Relaxed structures from a DFT study of interstitial H in amorphous InGaZnO4

They can include metastable forms and reference structures, such as a clean host or a free molecule. Learned potentials proposed many of the starting structures, and made any amorphous part.

A periodic cell (Ga24HIn24O96Zn24, charge +1), relaxed in r2SCAN:
169
Lattice="12.9342 0 0 0 12.9342 0 0 0 12.9342" pbc="T T T"
O 1.158 1.383 0.046
O 0.46 11.278 0.114
O 2.087 4.401 0.26
O 11.581 8.62 0.26
In 7.745 8.697 0.254
In 10.228 11.782 0.265
O 12.175 3.328 0.362
H 10.125 1.601 0.454
In 10.271 4.157 0.506
O 5.359 11.363 0.462
O 9.391 2.24 0.561
O 10.911 6.106 0.933
O 0.995 6.952 0.923
Zn 3.835 3.758 0.954
Zn 6.742 4.014 0.979
O 8.381 4.935 1.114
O 2.715 9.56 1.082
Zn 7.139 11.439 1.292
O 11.005 0.361 1.441
O 4.641 7.499 1.589
Ga 1.578 10.955 1.568
Zn 2.149 1.292 1.676
Zn 12.156 2.016 1.772
In 4.661 9.867 1.764
O 2.743 12.376 1.836
O 9.05 8.056 1.867
Ga 10.744 8.871 1.882
In 2.531 7.647 2.019
O 6.709 9.541 1.962
Zn 12.485 6.33 2.053
O 10.406 10.645 2.24
O 7.878 12.899 2.151
Ga 8.84 6.254 2.267
O 5.469 4.026 2.441
O 3.001 2.789 2.602
O 0.431 0.968 2.843
In 9.393 1.308 2.789
O 10.663 2.992 2.757
Zn 11.978 12.255 2.879
O 0.409 10.868 2.977
O 5.194 0.562 3.089
In 5.202 6.001 3.082
O 11.807 7.972 3.112
O 0 4.939 3.288
O 3.042 5.962 3.285
O 7.217 6.561 3.293
Zn 4.851 2.454 3.38
Ga 3.714 12.447 3.387
Zn 7.4 8.605 3.515
In 1.88 4.195 3.657
O 4.216 10.693 3.708
Ga 6.867 0.028 3.787
O 9.722 5.794 3.82
O 2.296 8.728 3.758
O 10.445 12.885 4.128
O 7.794 1.574 4.216
In 11.27 4.231 4.334
In 0.334 9.236 4.311
In 9.645 10.906 4.372
O 7.466 11.273 4.408
Ga 0.968 1.074 4.576
O 2.751 0.395 4.729
O 9.005 8.847 4.683
In 10.675 7.509 4.899
O 0.979 2.84 5.021
Zn 7.908 5.582 4.955
Zn 2.331 6.77 5.09
O 6.186 8.852 5.135
Ga 3.302 9.66 5.107
O 5.414 5.968 5.244
O 11.481 9.798 5.193
O 5.053 2.783 5.345
O 0.502 7.338 5.339
O 12.824 0.109 5.694
O 2.739 4.797 5.728
O 5.926 12.867 5.735
Ga 6.203 10.843 5.761
O 10.989 2.795 5.862
O 7.998 3.98 6.033
Ga 4.553 4.495 5.976
O 11.087 5.656 5.974
O 3.492 8.005 5.999
O 1.646 10.123 6.037
In 7.085 2.042 6.108
In 10.791 0.635 6.171
Ga 5.242 7.634 6.178
In 4.134 0.917 6.284
Zn 7.92 8.58 6.316
O 4.432 10.565 6.356
O 9.989 11.509 6.473
O 8.037 6.685 6.577
Zn 1.009 11.917 6.662
In 1.452 3.441 6.941
Ga 9.593 3.482 6.856
Ga 11.137 9.962 7.035
O 8.957 1.665 7.093
In 12.659 6.516 7.052
O 10.856 8.038 7.095
O 7.241 10.152 7.247
O 2.75 12.561 7.48
O 3.265 2.447 7.589
O 5.302 4.611 7.668
Zn 9.72 6.513 7.74
Ga 1.283 9.387 7.767
O 5.829 1.635 7.911
O 12.76 10.673 7.899
Zn 8.667 11.304 7.875
O 0.649 1.843 8.048
O 0.557 4.902 8.019
O 5.699 7.693 7.985
Ga 3.725 11.074 7.996
O 9.814 4.613 8.305
In 6.911 5.962 8.303
O 0.732 7.787 8.318
O 11.004 0.488 8.513
Ga 4.797 3.062 8.496
O 10.226 10.265 8.748
Zn 2.193 1.014 8.774
O 2.699 9.821 8.851
Zn 9.165 1.173 8.983
O 5.212 11.366 8.973
Zn 6.084 0.136 9.079
In 6.12 9.412 9.122
O 7.981 12.588 9.104
O 8.522 7.165 9.199
Ga 12.308 1.598 9.317
In 11.63 11.62 9.579
Zn 0.398 4.422 9.855
O 11.767 3.184 10.037
Ga 10.066 3.982 10.04
O 6.982 5.088 10.148
Zn 0.201 7.519 10.125
In 9.601 8.738 10.067
O 8.887 2.596 10.176
O 7.795 9.828 10.236
O 0.062 0.1 10.264
O 4.557 3.187 10.264
O 2.994 0.695 10.433
O 11.287 7.59 10.524
O 1.546 3.114 10.797
In 2.88 9.194 11.045
O 4.962 9.524 10.96
In 7.934 11.704 11.047
O 0.571 5.891 11.084
Zn 8.073 6.308 11.128
O 0.833 9.113 11.06
Ga 3.196 2.356 11.17
O 5.994 12.733 11.181
Zn 5.951 4.042 11.296
O 9.948 5.121 11.487
O 11.133 10.771 11.457
O 2.986 11.217 11.649
Ga 4.807 11.306 11.61
O 9.311 0.103 11.736
In 1.523 12.686 11.731
Zn 8.412 1.844 11.857
O 3.233 7.187 11.974
O 9.138 7.769 11.953
Ga 10.817 6.98 12.216
O 6.552 7.329 12.23
Ga 12.562 9.821 12.221
Ga 1.762 6.06 12.429
Zn 5.522 1.15 12.503
O 6.75 2.631 12.504
Ga 0.841 3.156 12.51
Ga 4.911 6.795 12.722
O 3.894 2.043 12.86
O 5.098 4.96 12.867
O 8.387 10.689 12.895

A periodic cell (Ga24HIn24O96Zn24, charge +1), relaxed in HSE06:
169
Lattice="12.9342 0 0 0 12.9342 0 0 0 12.9342" pbc="T T T"
O 1.182 1.398 0.04
O 0.506 11.302 0.124
O 2.082 4.415 0.245
In 7.759 8.681 0.272
O 11.592 8.705 0.301
In 10.202 11.793 0.271
O 12.165 3.332 0.373
In 10.273 4.205 0.384
H 10.139 1.637 0.472
O 5.364 11.32 0.483
O 9.421 2.289 0.552
Zn 3.825 3.763 0.945
O 10.98 6.107 0.853
O 1.016 6.948 0.929
Zn 6.755 4.03 0.971
O 8.408 4.948 1.106
O 2.734 9.564 1.117
Zn 7.15 11.419 1.297
O 10.976 0.355 1.45
O 4.636 7.491 1.608
Ga 1.594 10.957 1.585
Zn 2.117 1.291 1.699
Zn 12.11 2.037 1.802
In 4.677 9.845 1.786
O 9.076 8.023 1.853
Ga 10.741 8.89 1.928
O 2.736 12.386 1.864
In 2.535 7.65 2.025
O 6.72 9.519 1.972
Zn 12.499 6.309 2.051
O 7.873 12.891 2.159
Ga 8.815 6.24 2.295
O 10.374 10.65 2.269
O 5.477 4.028 2.436
O 2.989 2.803 2.602
In 9.385 1.285 2.814
O 10.651 2.937 2.834
O 0.412 0.977 2.854
Zn 11.969 12.253 2.879
O 0.395 10.848 2.967
O 5.191 0.557 3.112
In 5.188 5.986 3.083
O 11.804 7.958 3.122
O 12.923 4.916 3.301
O 3.033 5.956 3.283
O 7.201 6.547 3.299
Zn 4.843 2.457 3.375
Ga 3.718 12.441 3.398
Zn 7.389 8.59 3.532
In 1.875 4.196 3.669
O 4.204 10.683 3.703
Ga 6.862 0.019 3.79
O 9.717 5.791 3.831
O 2.285 8.719 3.762
O 10.435 12.863 4.147
O 7.785 1.553 4.223
In 11.255 4.223 4.345
In 0.331 9.229 4.312
In 9.637 10.899 4.396
O 7.461 11.276 4.429
Ga 0.967 1.078 4.579
O 2.75 0.396 4.729
O 9.009 8.838 4.68
In 10.678 7.51 4.9
O 1.008 2.836 5.034
Zn 7.898 5.562 4.966
Zn 2.339 6.769 5.09
O 6.188 8.844 5.146
Ga 3.297 9.651 5.103
O 5.392 5.968 5.236
O 11.486 9.782 5.196
O 5.049 2.782 5.344
O 0.511 7.34 5.343
O 12.827 0.119 5.699
O 2.74 4.792 5.727
Ga 6.204 10.842 5.777
O 5.91 12.866 5.754
O 10.994 2.782 5.87
O 8.001 3.936 6.001
Ga 4.551 4.491 5.976
O 11.097 5.67 5.964
O 3.497 8.005 5.995
O 1.646 10.117 6.034
In 7.076 2.02 6.104
In 10.797 0.622 6.166
Ga 5.24 7.631 6.18
In 4.127 0.923 6.27
Zn 7.919 8.566 6.31
O 4.429 10.556 6.343
O 9.999 11.487 6.486
O 7.995 6.665 6.588
Zn 1.006 11.91 6.655
Ga 9.577 3.436 6.838
In 1.464 3.44 6.944
In 12.669 6.513 7.038
Ga 11.142 9.947 7.039
O 8.957 1.624 7.067
O 10.832 8.033 7.086
O 7.246 10.142 7.242
O 2.753 12.559 7.466
O 3.278 2.443 7.574
O 5.301 4.616 7.661
Zn 9.706 6.468 7.697
Ga 1.281 9.387 7.76
O 5.845 1.646 7.915
O 12.761 10.67 7.894
Zn 8.679 11.268 7.896
O 0.567 4.907 7.999
O 5.693 7.716 7.989
Ga 3.718 11.07 7.974
O 0.666 1.86 8.06
O 9.807 4.572 8.268
In 6.879 5.992 8.329
O 0.693 7.804 8.307
O 11.021 0.478 8.514
Ga 4.805 3.064 8.485
Zn 2.206 1.006 8.763
O 2.695 9.822 8.838
O 10.252 10.252 8.769
O 5.213 11.365 8.925
Zn 9.168 1.137 8.959
Zn 6.095 0.122 9.062
In 6.109 9.435 9.116
O 7.983 12.562 9.113
O 8.549 7.129 9.186
Ga 12.321 1.595 9.315
In 11.645 11.619 9.575
Zn 0.401 4.427 9.843
O 11.763 3.18 10.018
Ga 10.049 3.94 9.993
In 9.582 8.708 10.033
O 8.884 2.555 10.146
Zn 0.208 7.547 10.13
O 4.533 3.198 10.244
O 6.935 5.127 10.152
O 7.803 9.834 10.193
O 0.079 0.093 10.252
O 2.982 0.712 10.437
O 11.304 7.663 10.57
O 1.524 3.12 10.809
O 4.955 9.546 10.938
O 0.624 5.913 11.045
In 2.886 9.212 11.032
Zn 8.129 6.264 11.131
O 0.848 9.129 11.085
In 7.921 11.687 11.051
Ga 3.175 2.375 11.162
O 5.987 12.709 11.188
Zn 5.909 4.066 11.29
O 9.873 5.079 11.415
O 11.173 10.846 11.483
O 2.986 11.227 11.645
Ga 4.803 11.3 11.648
In 1.53 12.703 11.73
O 9.253 0.09 11.777
Zn 8.431 1.863 11.859
O 9.142 7.79 11.943
O 3.247 7.212 11.979
Ga 12.585 9.877 12.227
Ga 10.856 7.146 12.276
O 6.56 7.34 12.255
Zn 5.534 1.193 12.447
Ga 1.776 6.076 12.417
O 6.762 2.662 12.481
Ga 0.833 3.164 12.525
Ga 4.918 6.81 12.73
O 3.91 2.072 12.829
O 5.096 4.979 12.878
O 8.386 10.667 12.889

A periodic cell (Ga24HIn24O96Zn24, charge -1), relaxed in r2SCAN:
169
Lattice="12.9342 0 0 0 12.9342 0 0 0 12.9342" pbc="T T T"
O 3.757 1.973 0.047
O 5.157 5.073 0.049
O 8.441 10.748 0
O 0.533 11.261 0.079
O 11.652 8.573 0.215
In 7.786 8.79 0.276
O 5.383 11.144 0.333
In 10.242 11.895 0.321
O 12.106 3.333 0.38
In 10.169 4.077 0.617
O 8.24 5.26 0.81
Zn 3.952 3.763 0.931
O 10.874 6.063 0.949
O 1.112 6.577 0.915
O 8.742 2.567 0.963
Zn 7.013 3.679 1.047
O 2.672 9.541 1.089
Zn 7.06 11.47 1.245
O 11.011 0.452 1.504
Zn 2.251 1.383 1.464
O 4.606 7.529 1.612
Ga 1.6 10.992 1.566
Ga 10.819 8.897 1.832
In 4.654 9.79 1.753
O 2.77 12.416 1.808
Zn 12.178 2.096 1.874
O 9.107 8.138 1.865
Zn 12.481 6.24 2.012
In 2.489 7.597 1.972
O 6.72 9.563 2.015
Ga 8.845 6.33 2.182
O 10.5 10.67 2.23
O 7.922 12.771 2.21
O 5.666 3.924 2.445
O 3.051 2.856 2.574
In 9.348 1.358 2.699
O 0.51 1.02 2.814
O 10.669 3.054 2.781
Zn 12 12.321 2.908
In 5.245 5.913 2.982
O 0.447 10.923 2.99
O 11.871 7.965 3.059
O 5.218 0.518 3.161
O 7.224 6.586 3.238
O 0.013 4.934 3.346
O 3.089 5.919 3.252
Zn 4.887 2.43 3.384
Ga 3.7 12.444 3.383
Zn 7.391 8.627 3.561
In 1.91 4.185 3.695
O 9.727 5.816 3.734
O 2.304 8.666 3.733
O 4.179 10.673 3.666
Ga 6.904 12.921 3.813
O 10.432 12.931 4.143
O 7.809 1.53 4.236
In 0.366 9.257 4.288
In 11.25 4.255 4.37
In 9.666 10.937 4.359
O 7.481 11.265 4.493
Ga 1.007 1.071 4.558
O 9.014 8.869 4.702
O 2.774 0.374 4.765
In 10.679 7.538 4.824
Zn 7.854 5.549 4.879
O 1.007 2.829 5.037
Zn 2.375 6.761 5.056
Ga 3.341 9.637 5.077
O 11.498 9.816 5.143
O 5.438 5.9 5.193
O 6.217 8.843 5.186
O 0.536 7.342 5.317
O 5.059 2.744 5.367
O 12.836 0.092 5.651
O 2.787 4.788 5.745
Ga 6.244 10.83 5.841
O 10.975 2.842 5.93
O 8.008 3.912 5.881
O 5.966 12.884 5.87
Ga 4.604 4.459 6.028
O 11.027 5.685 5.983
O 3.553 7.987 5.955
O 1.685 10.144 5.982
In 7.075 1.999 6.136
In 10.807 0.664 6.189
Ga 5.299 7.551 6.162
In 4.139 0.918 6.349
O 4.448 10.589 6.328
Zn 7.962 8.54 6.378
O 7.968 6.624 6.484
O 10.021 11.514 6.486
Zn 1.057 11.977 6.693
Ga 9.524 3.513 6.87
In 1.472 3.427 6.964
In 12.667 6.524 7.008
O 10.889 8.061 7.018
Ga 11.157 9.971 7.005
O 8.948 1.696 7.172
O 7.3 10.137 7.292
O 3.273 2.46 7.615
Zn 9.673 6.594 7.606
O 2.792 12.554 7.566
O 5.379 4.555 7.722
Ga 1.289 9.388 7.687
O 12.784 10.673 7.821
Zn 8.736 11.291 7.926
O 5.806 1.669 8.036
O 0.672 1.776 7.966
O 0.624 4.957 7.977
O 5.674 7.596 7.982
Ga 3.777 11.034 8
O 9.388 4.726 8.307
O 0.691 7.822 8.282
In 7.004 5.939 8.405
O 11.028 0.483 8.566
Ga 4.727 3.074 8.638
O 2.714 9.763 8.773
O 10.287 10.236 8.776
Zn 2.189 1.01 8.894
O 8.402 7.538 8.858
Zn 6.124 0.079 9.038
O 5.276 11.283 8.97
Zn 9.216 1.211 9.076
In 6.255 9.278 9.113
O 8.043 12.595 9.127
Ga 12.359 1.646 9.299
O 11.575 3.348 9.491
In 11.718 11.602 9.556
Zn 0.237 4.483 9.812
Ga 9.92 4.037 9.995
O 0.351 12.886 9.992
Zn 0.146 7.578 10.094
In 9.547 8.705 10.099
O 8.876 2.587 10.315
O 4.257 3.432 10.342
O 7.013 5.216 10.335
O 7.801 9.877 10.348
O 11.223 7.517 10.48
O 3.025 0.974 10.588
O 1.026 2.88 10.657
O 4.959 9.378 10.831
In 2.864 9.12 10.918
O 0.576 5.941 10.984
O 0.794 9.189 10.968
In 7.971 11.775 11.09
O 5.977 12.68 11.126
H 11.646 1.472 11.236
Zn 5.785 4.148 11.325
Ga 2.808 2.707 11.415
O 10.007 5.06 11.532
O 11.16 10.884 11.492
O 3.067 11.153 11.459
Ga 4.89 11.159 11.466
In 1.648 12.611 11.641
Zn 7.934 6.079 11.791
O 9.251 0.206 11.874
O 3.208 7.199 11.94
Ga 12.78 2.289 12
O 9.113 7.704 11.976
Zn 8.383 1.914 12.066
Zn 5.243 1.202 12.152
Ga 10.789 6.868 12.175
Ga 12.564 9.857 12.204
O 6.551 2.612 12.325
Ga 1.83 5.872 12.28
O 6.51 7.469 12.321
O 2.475 4.211 12.588
Ga 4.876 6.862 12.735
O 1.036 1.214 12.898

A periodic cell (Ga24HIn24O96Zn24, charge -1), relaxed in HSE06:
169
Lattice="12.9342 0 0 0 12.9342 0 0 0 12.9342" pbc="T T T"
O 3.759 1.98 0.045
O 5.168 5.082 0.045
O 0.557 11.252 0.081
O 11.647 8.595 0.226
In 7.798 8.769 0.3
In 10.224 11.88 0.31
O 12.068 3.3 0.359
O 5.368 11.157 0.387
In 10.163 4.092 0.591
O 8.249 5.269 0.817
Zn 3.951 3.77 0.928
O 10.906 6.051 0.921
O 1.141 6.585 0.915
O 8.755 2.583 0.957
Zn 7.016 3.688 1.04
O 2.691 9.542 1.122
Zn 7.08 11.443 1.258
O 10.98 0.423 1.504
Zn 2.25 1.384 1.46
O 4.608 7.52 1.628
Ga 1.606 10.989 1.573
Ga 10.817 8.893 1.843
In 4.661 9.782 1.778
O 2.754 12.423 1.835
Zn 12.144 2.071 1.859
O 9.115 8.11 1.863
Zn 12.499 6.231 2.001
In 2.499 7.601 1.984
O 6.723 9.546 2.02
Ga 8.818 6.318 2.207
O 10.466 10.657 2.23
O 7.897 12.795 2.199
O 5.654 3.934 2.44
O 3.035 2.867 2.578
In 9.338 1.356 2.691
O 0.481 1.016 2.824
O 10.66 3.036 2.791
Zn 11.991 12.31 2.903
In 5.233 5.908 2.997
O 0.432 10.897 2.977
O 11.861 7.956 3.068
O 5.209 0.523 3.188
O 0.009 4.917 3.344
O 3.086 5.916 3.256
O 7.207 6.574 3.251
Zn 4.872 2.441 3.389
Ga 3.698 12.444 3.393
Zn 7.383 8.615 3.575
In 1.906 4.189 3.702
O 9.713 5.808 3.743
O 2.296 8.663 3.739
O 4.165 10.671 3.664
Ga 6.904 12.93 3.805
O 10.416 12.912 4.145
O 7.811 1.526 4.24
In 0.361 9.248 4.287
In 11.241 4.25 4.359
In 9.664 10.929 4.372
O 7.474 11.282 4.499
Ga 1 1.078 4.555
O 9.018 8.868 4.699
O 2.768 0.38 4.766
In 10.676 7.537 4.821
Zn 7.851 5.535 4.898
O 1.032 2.828 5.044
Zn 2.386 6.763 5.063
Ga 3.332 9.636 5.076
O 11.503 9.817 5.141
O 5.418 5.911 5.198
O 6.222 8.845 5.195
O 0.547 7.345 5.317
O 5.057 2.755 5.372
O 12.831 0.115 5.661
O 2.786 4.786 5.743
Ga 6.244 10.842 5.848
O 10.96 2.83 5.904
O 8 3.889 5.891
O 5.951 12.898 5.892
Ga 4.599 4.465 6.034
O 11.046 5.695 5.958
O 3.561 7.995 5.955
O 1.683 10.141 5.986
In 7.071 1.986 6.135
In 10.797 0.654 6.169
Ga 5.302 7.562 6.168
In 4.129 0.931 6.336
O 4.444 10.591 6.309
Zn 7.964 8.537 6.378
O 7.938 6.617 6.499
O 10.025 11.502 6.492
Zn 1.041 11.971 6.685
Ga 9.518 3.479 6.861
In 1.482 3.424 6.963
In 12.675 6.526 6.99
O 10.873 8.056 6.995
Ga 11.16 9.961 7.003
O 8.952 1.666 7.152
O 7.304 10.143 7.283
O 2.784 12.565 7.548
O 3.285 2.462 7.604
Zn 9.675 6.545 7.58
O 5.359 4.585 7.728
Ga 1.285 9.39 7.69
O 12.782 10.67 7.819
O 0.621 4.955 7.947
Zn 8.746 11.273 7.947
O 5.83 1.695 8.041
O 0.681 1.803 7.991
O 5.686 7.645 7.988
Ga 3.759 11.046 7.969
O 9.446 4.679 8.29
O 0.661 7.833 8.27
In 6.973 5.982 8.422
O 11.034 0.478 8.572
Ga 4.735 3.083 8.626
O 2.714 9.773 8.766
O 10.308 10.225 8.785
Zn 2.192 1.005 8.898
O 8.458 7.471 8.861
O 5.27 11.304 8.904
Zn 6.128 0.084 9.025
Zn 9.213 1.202 9.067
In 6.216 9.348 9.101
O 8.041 12.591 9.135
Ga 12.356 1.639 9.301
O 11.609 3.345 9.547
In 11.721 11.602 9.553
Zn 0.283 4.481 9.797
Ga 9.944 4.029 9.993
O 0.362 12.868 9.98
Zn 0.151 7.587 10.096
In 9.543 8.684 10.077
O 8.91 2.576 10.318
O 4.269 3.412 10.333
O 6.991 5.236 10.325
O 7.819 9.885 10.275
O 11.234 7.545 10.51
O 3.016 0.969 10.598
O 1.054 2.89 10.675
O 4.957 9.431 10.829
O 0.64 5.952 10.95
In 2.871 9.141 10.915
O 0.811 9.184 10.986
In 7.95 11.756 11.082
O 5.964 12.656 11.135
H 11.683 1.43 11.216
Zn 5.776 4.155 11.32
Ga 2.821 2.711 11.417
O 9.984 5.07 11.519
O 11.189 10.915 11.502
O 3.053 11.159 11.486
Ga 4.867 11.174 11.539
In 1.634 12.616 11.639
Zn 7.938 6.092 11.771
O 9.208 0.176 11.892
O 3.232 7.226 11.938
Ga 12.793 2.291 11.986
O 9.109 7.721 11.966
Zn 5.253 1.218 12.146
Zn 8.391 1.913 12.066
Ga 10.779 6.89 12.184
Ga 12.572 9.863 12.208
O 6.559 2.619 12.318
Ga 1.858 5.893 12.271
O 6.511 7.488 12.332
O 2.5 4.234 12.578
Ga 4.886 6.868 12.747
O 1.029 1.209 12.899
O 8.423 10.722 12.915

A periodic cell (Ga24HIn24O96Zn24, charge +1), relaxed in r2SCAN:
169
Lattice="12.9342 0 0 0 12.9342 0 0 0 12.9342" pbc="T T T"
O 1.084 1.322 0.011
O 0.438 11.26 0.099
O 1.973 4.312 0.239
O 11.593 8.575 0.236
In 7.713 8.639 0.276
In 10.143 11.668 0.297
O 12.058 3.218 0.387
In 10.154 4.106 0.543
O 5.316 11.32 0.457
H 11.611 0.865 0.743
O 8.88 2.47 0.929
Zn 3.822 3.746 0.909
O 10.922 6.044 0.931
O 8.288 5.139 0.986
O 0.995 6.869 0.97
O 2.682 9.552 1.096
Zn 7.125 3.59 1.15
O 11.087 0.311 1.346
Zn 7.083 11.424 1.258
Zn 2.175 1.338 1.583
O 4.634 7.497 1.575
Ga 1.566 10.967 1.551
In 4.645 9.819 1.763
O 2.704 12.413 1.831
O 9.062 8.075 1.879
Ga 10.769 8.833 1.858
In 2.534 7.623 2.009
O 6.692 9.522 1.969
Zn 12.472 6.247 2.064
Zn 12.421 2.76 2.243
O 10.432 10.619 2.202
O 8.012 12.738 2.173
Ga 8.821 6.278 2.27
O 5.646 3.939 2.384
O 3.061 2.805 2.575
In 9.388 1.374 2.689
O 0.423 1.173 2.847
O 10.61 3.091 2.863
Zn 12.095 12.411 2.937
O 5.244 0.52 3.046
In 5.264 5.915 2.973
O 0.429 10.931 2.998
O 11.829 7.933 3.1
O 12.913 4.646 3.152
Zn 4.923 2.427 3.338
O 3.094 5.926 3.261
O 7.217 6.589 3.307
Ga 3.733 12.447 3.345
Zn 7.39 8.63 3.534
In 1.971 4.187 3.707
O 4.188 10.684 3.679
Ga 6.918 12.924 3.748
O 9.715 5.847 3.833
O 2.295 8.692 3.758
O 10.47 0.002 4.042
O 7.794 1.56 4.162
In 0.34 9.23 4.282
In 9.657 10.943 4.307
In 11.178 4.303 4.443
O 7.475 11.261 4.429
Ga 1.035 1.104 4.575
O 2.793 0.408 4.698
O 9.002 8.889 4.686
In 10.651 7.557 4.898
Zn 7.842 5.598 4.974
O 1.065 2.852 5.067
Zn 2.373 6.777 5.082
O 6.193 8.861 5.15
Ga 3.309 9.658 5.093
O 5.444 5.947 5.201
O 11.489 9.796 5.162
O 5.059 2.775 5.318
O 0.507 7.259 5.267
O 12.833 0.106 5.611
O 2.779 4.821 5.749
O 5.941 12.88 5.744
Ga 6.211 10.853 5.778
O 10.995 2.808 5.933
O 8.013 3.951 5.973
Ga 4.598 4.489 5.971
O 11.062 5.697 6.02
O 3.519 8.009 5.99
O 1.636 10.108 6.013
In 10.797 0.649 6.143
In 7.083 2.012 6.068
Ga 5.266 7.608 6.155
In 4.147 0.927 6.282
Zn 7.926 8.588 6.324
O 4.425 10.589 6.326
O 9.998 11.536 6.427
O 8.029 6.689 6.591
Zn 1.002 11.919 6.618
Ga 9.549 3.455 6.894
In 1.493 3.465 6.986
In 12.679 6.546 7.037
Ga 11.13 9.978 7.008
O 8.928 1.647 7.109
O 10.861 8.057 7.08
O 7.252 10.164 7.25
O 2.738 12.565 7.445
O 3.287 2.453 7.601
O 5.338 4.601 7.665
Zn 9.716 6.513 7.747
Ga 1.266 9.418 7.764
O 5.837 1.643 7.919
O 12.749 10.7 7.865
Zn 8.681 11.323 7.858
O 0.652 1.829 8.017
O 0.554 4.927 8.018
O 5.696 7.686 7.974
Ga 3.722 11.084 7.97
O 9.727 4.59 8.338
O 0.73 7.811 8.31
In 6.91 5.973 8.356
O 10.994 0.492 8.494
Ga 4.819 3.069 8.527
O 10.22 10.26 8.721
Zn 2.197 1.006 8.754
O 2.688 9.845 8.831
O 5.218 11.363 8.929
Zn 9.158 1.195 9.016
Zn 6.093 0.127 9.06
In 6.117 9.409 9.107
O 7.998 12.591 9.113
O 8.524 7.156 9.211
Ga 12.31 1.596 9.29
In 11.607 11.614 9.569
Zn 0.363 4.443 9.853
O 11.759 3.185 10
Ga 10.048 3.955 10.065
Zn 0.171 7.528 10.118
In 9.585 8.738 10.089
O 0.038 0.088 10.248
O 6.958 5.064 10.189
O 7.794 9.841 10.205
O 8.956 2.523 10.326
O 4.506 3.226 10.281
O 2.983 0.698 10.418
O 11.255 7.553 10.508
O 1.458 3.07 10.769
O 4.926 9.508 10.917
O 0.785 9.163 10.989
In 2.84 9.183 11.007
In 7.917 11.709 11.047
O 0.542 5.903 11.081
Ga 3.132 2.375 11.151
Zn 8.035 6.273 11.191
O 5.961 12.69 11.157
Zn 5.891 4.091 11.398
O 11.081 10.74 11.441
O 9.961 5.093 11.508
O 2.966 11.194 11.64
Ga 4.788 11.269 11.602
In 1.513 12.659 11.695
O 9.274 0.069 11.858
O 3.147 7.217 11.977
O 9.122 7.733 11.968
Zn 8.489 1.822 12.066
Ga 10.796 6.901 12.198
O 6.487 7.353 12.185
Ga 12.532 9.812 12.201
Zn 5.443 1.157 12.393
O 6.675 2.593 12.423
Ga 1.732 6.002 12.438
Ga 0.716 3.078 12.476
Ga 4.848 6.814 12.685
O 3.806 2.003 12.847
O 4.88 5.001 12.822
O 8.316 10.625 12.867
